Relaxed structures from a DFT study of gaseous Zr(SiH3)4; name: tetrakis(silyl)zirconium

They can include metastable forms and fragments. An ion may have rearranged or come apart. Learned potentials proposed many of the starting structures.

The neutral form of Zr(SiH3)4 (12 H, 4 Si and 1 Zr atoms, singlet), relaxed in ωB97X-D3(BJ):
17
pbc="F F F"
Zr 0.003 0.013 0.01
Si -0.612 -2.564 0.586
H 0.376 -3.514 -0.011
H -1.96 -2.939 0.058
H -0.631 -2.813 2.06
Si -1.201 1.657 1.801
H -1.546 2.978 1.191
H -0.325 1.931 2.981
H -2.472 1.067 2.322
Si 2.695 0.331 0.107
H 3.336 -0.004 -1.201
H 3.316 -0.551 1.142
H 3.078 1.738 0.439
Si -0.88 0.582 -2.49
H -0.689 -0.577 -3.415
H -0.151 1.745 -3.082
H -2.336 0.921 -2.5

The cation of Zr(SiH3)4 (12 H, 4 Si and 1 Zr atoms, charge +1, doublet), relaxed in ωB97X-D3(BJ):
17
pbc="F F F"
Zr -0.44 -1.32 -0.26
Si -1.087 1.136 0.471
H -2.485 1.394 0.047
H -0.186 2.306 0.399
H -1.349 1.236 2.06
Si -0.766 -0.471 2.169
H 0.347 -0.06 3.044
H -2.018 -0.834 2.865
H -0.197 -1.937 1.601
Si 1.936 -0.689 -0.875
H 1.495 -1.877 0.091
H 2.702 -1.274 -1.999
H 2.776 0.249 -0.097
Si -0.052 0.51 -1.985
H -0.924 1.71 -2.158
H 1.033 0.722 -2.989
H -0.786 -0.798 -2.383

The anion of Zr(SiH3)4 (12 H, 4 Si and 1 Zr atoms, charge -1, doublet), relaxed in ωB97X-D3(BJ):
17
pbc="F F F"
Zr -0.005 0.009 0.01
Si -0.639 -2.609 0.531
H -0.174 -3.673 -0.43
H -2.14 -2.762 0.506
H -0.262 -3.188 1.871
Si -1.139 1.582 1.958
H -0.898 3.069 1.927
H -0.581 1.177 3.301
H -2.629 1.494 2.171
Si 2.712 0.382 0.006
H 3.533 -0.35 -1.024
H 3.487 0.142 1.276
H 3.002 1.832 -0.297
Si -0.936 0.652 -2.488
H -0.275 -0.26 -3.493
H -0.651 2.026 -3.038
H -2.404 0.477 -2.787

The neutral form of Zr(SiH3)3 (9 H, 3 Si and 1 Zr atoms, doublet), relaxed in ωB97X-D3(BJ):
13
pbc="F F F"
Zr -0.083 -0.439 0.63
Si -1.629 -1.629 -1.286
H -2.328 -2.867 -0.811
H -0.814 -2.041 -2.472
H -2.698 -0.711 -1.786
Si -0.978 2.039 1.365
H 0.091 3.076 1.226
H -1.445 2.109 2.788
H -2.133 2.482 0.525
Si 2.589 -0.498 0.049
H 2.845 -1.065 -1.31
H 3.392 -1.327 1.006
H 3.191 0.87 0.076

The cation of Zr(SiH3)3 (9 H, 3 Si and 1 Zr atoms, charge +1, singlet), relaxed in ωB97X-D3(BJ):
13
pbc="F F F"
Zr 0.075 -1.064 1.108
Si -0.999 -0.928 -1.108
H -1.664 -1.638 0.189
H -0.841 -2.038 -2.089
H -1.934 0.06 -1.692
Si -0.758 1.254 0.968
H 0.012 0.635 2.253
H -2.112 1.597 1.485
H -0.108 2.512 0.536
Si 1.726 0.102 -0.306
H 1.828 -1.459 0.122
H 2.93 0.728 0.308
H 1.846 0.241 -1.775

The anion of Zr(SiH3)3 (9 H, 3 Si and 1 Zr atoms, charge -1, triplet), relaxed in ωB97X-D3(BJ):
13
pbc="F F F"
Zr -0.071 -0.417 0.451
Si -1.803 -1.621 -1.353
H -1.559 -3.076 -1.701
H -2.017 -1.027 -2.726
H -3.222 -1.683 -0.823
Si -0.903 2.157 1.012
H -0.661 3.078 -0.164
H -0.235 2.91 2.14
H -2.366 2.401 1.302
Si 2.701 -0.64 0.422
H 3.525 0.146 -0.57
H 3.301 -2.024 0.27
H 3.309 -0.204 1.741
